Computed properties of MgZnSn (P63mc)

The starting structure is a guess, made by putting other elements into another crystal's structure, and relaxing or resizing it with learned potentials.

How was it computed?
We optimised the atoms and lattice with plane-wave PBEsol in our DFT code, keeping the symmetry. For comparison we relaxed it with the machine-learned potential PET-MAD-S 1.6.

Computing times, on virtual CPUs of a shared AMD EPYC server
Method | k-points | One run
PBEsol (our DFT code) | 9×9×5 | 23 s on 1 CPU
r2SCAN (our DFT code) | 9×9×5 | 40 s on 1 CPU
MS1 (VASP) | 9×9×5 | not given
HSE06 (our DFT code) | 7×7×4 | 1.9 min on 2 CPUs
PET-MAD-S 1.6 | n/a | under 1 s on 1 CPU
One run is the wall time to compute the 6-atom cell from scratch, at fixed geometry with those k-points, plus any analysis of its bands, orbitals and charges, which differs between methods.

The plasma energy is the unscreened one, from the bands' slopes on the Fermi surface, which was sampled on a fine grid of its own, and not on the k-mesh. It is not the plasmon's energy, which is shifted by transitions between bands. Among metals that have been measured, Drude fits to optical data mostly come within 10% of such values for simple and noble metals. They are up to about 40% lower for transition metals and their compounds, and lower still for strongly correlated ones. The mean over directions is a root mean square. The resistivity is only the part that phonons cause in a perfect, ordered crystal, by the Boltzmann equation with harmonic phonons and no thermal expansion. In tests, half of 74 compounds measured 1.1 to 2 times r2SCAN's value, or 1.2 to 2.1 times PBEsol's, in part from their defects. A quarter measured more, carbides often several times as much, and a few about a third less than was computed. The mean over directions is the inverse of the mean conductivity, and is near a polycrystal's value.

Where are the atoms?
Hexagonal, P63mc (No. 186), with a = 4.476 Å, c = 7.213 Å
Mg 2a (0, 0, 0.492)
Zn 2b (1/3, 2/3, 0.151)
Sn 2b (2/3, 1/3, 0.264)

What is known of its stability?
At 0 K, PBEsol finds no imaginary vibration in a supercell of 192 atoms.

What does the calculation predict?
Property | Method and value
Formation energy (eV/atom) | PBEsol gives −0.100, PET-MAD-S 1.6 gives −0.093
Volume per atom (Å³) | PBEsol gives 20.86, PET-MAD-S 1.6 gives 21.03
Resistivity from phonons at 300 K (mean over directions), in μΩ cm | PBEsol gives 24.4
Drude plasma energy (mean over directions), in eV | PBEsol gives 4.90

It has no band gap in PBEsol. It has none in HSE06 either.